Relaxed crystal structures

Ca6Au2N3Cl (P-3m1), relaxed in r2SCAN:
{"group": "P-3m1", "cell": {"a": 3.638, "c": 20.684}, "sites": [["Ca", "2c", 0, 0, 0.2813], ["Ca", "2d", "1/3", "2/3", 0.0596], ["Ca", "2d", "1/3", "2/3", 0.5999], ["Au", "2d", "1/3", "2/3", 0.8296], ["N", "1a", 0, 0, 0], ["N", "2d", "1/3", "2/3", 0.3415], ["Cl", "1b", 0, 0, 0.5]]}

SrCaZn4N4 (P-3m1), relaxed in r2SCAN:
{"group": "P-3m1", "cell": {"a": 3.483, "c": 12.199}, "sites": [["Ca", "1a", 0, 0, 0], ["Sr", "1b", 0, 0, 0.5], ["Zn", "2d", "1/3", "2/3", 0.3094], ["Zn", "2d", "1/3", "2/3", 0.8238], ["N", "2d", "1/3", "2/3", 0.1273], ["N", "2d", "1/3", "2/3", 0.6422]]}

ZrNI (P-3m1), relaxed in r2SCAN:
{"group": "P-3m1", "cell": {"a": 3.74, "c": 21.674}, "sites": [["Zr", "2c", 0, 0, 0.1916], ["Zr", "2d", "1/3", "2/3", 0.6913], ["N", "2c", 0, 0, 0.2901], ["N", "2d", "1/3", "2/3", 0.7898], ["I", "2d", "1/3", "2/3", 0.0897], ["I", "2d", "1/3", "2/3", 0.4106]]}

BaMgZnN2 (P-3m1), relaxed in r2SCAN:
{"group": "P-3m1", "cell": {"a": 3.632, "c": 13.247}, "sites": [["Ba", "1a", 0, 0, 0], ["Ba", "1b", 0, 0, 0.5], ["Mg", "2d", "1/3", "2/3", 0.3067], ["Zn", "2d", "1/3", "2/3", 0.8134], ["N", "2d", "1/3", "2/3", 0.1448], ["N", "2d", "1/3", "2/3", 0.6482]]}
